Relaxed structures: Fm-3m Cu(100) on I4/mmm Hf3Te2(001)

2 cells of Cu(100) on 1 of Hf3Te2(001), with [010] along [010]; the film is strained by +3.1% and +3.1% in the plane and −4.6% along its normal. The learned potential PET-MAD placed the film on the substrate, for up to three pairs of terminations. DFT then relaxed up to 6 Å on each side of the interface, with the rest of the substrate held and the rest of the film rigid, and the same atoms of each slab alone.

The interface (Cu14Hf6Te4), relaxed in r2SCAN+rVV10:
24
Lattice="3.6801 0 0 0 3.6801 0 0 0 40.32" pbc="T T F"
Te 1.845 1.838 6.564
Hf 0.002 3.678 7.886
Hf 1.842 1.838 9.57
Hf 0 0 11.27
Te 1.84 1.84 12.585
Te 0 0 15.668
Hf 1.84 1.84 16.983
Hf 0.002 3.676 18.676
Hf 1.845 1.829 20.386
Te 0.008 3.664 21.673
Cu 0.023 1.799 23.701
Cu 1.86 3.633 23.701
Cu 1.863 1.794 25.376
Cu 0.023 3.634 25.411
Cu 0.023 1.792 27.08
Cu 1.864 3.632 27.08
Cu 1.864 1.791 28.744
Cu 0.024 3.631 28.744
Cu 0.023 1.792 30.414
Cu 1.863 3.631 30.414
Cu 1.861 1.791 32.118
Cu 0.021 3.631 32.118
Cu 0.021 1.79 33.757
Cu 1.861 3.63 33.757

The strained slab of Fm-3m Cu(100) alone (Cu14), relaxed in r2SCAN+rVV10:
14
Lattice="3.6801 0 0 0 3.6801 0 0 0 23.04" pbc="T T F"
Cu 0.031 1.771 6.508
Cu 1.872 3.612 6.509
Cu 1.871 1.771 8.149
Cu 0.033 3.612 8.147
Cu 0.033 1.775 9.85
Cu 1.873 3.612 9.851
Cu 1.874 1.773 11.52
Cu 0.034 3.613 11.52
Cu 0.033 1.773 13.189
Cu 1.873 3.613 13.189
Cu 1.871 1.772 14.894
Cu 0.031 3.612 14.894
Cu 0.031 1.772 16.532
Cu 1.871 3.612 16.532
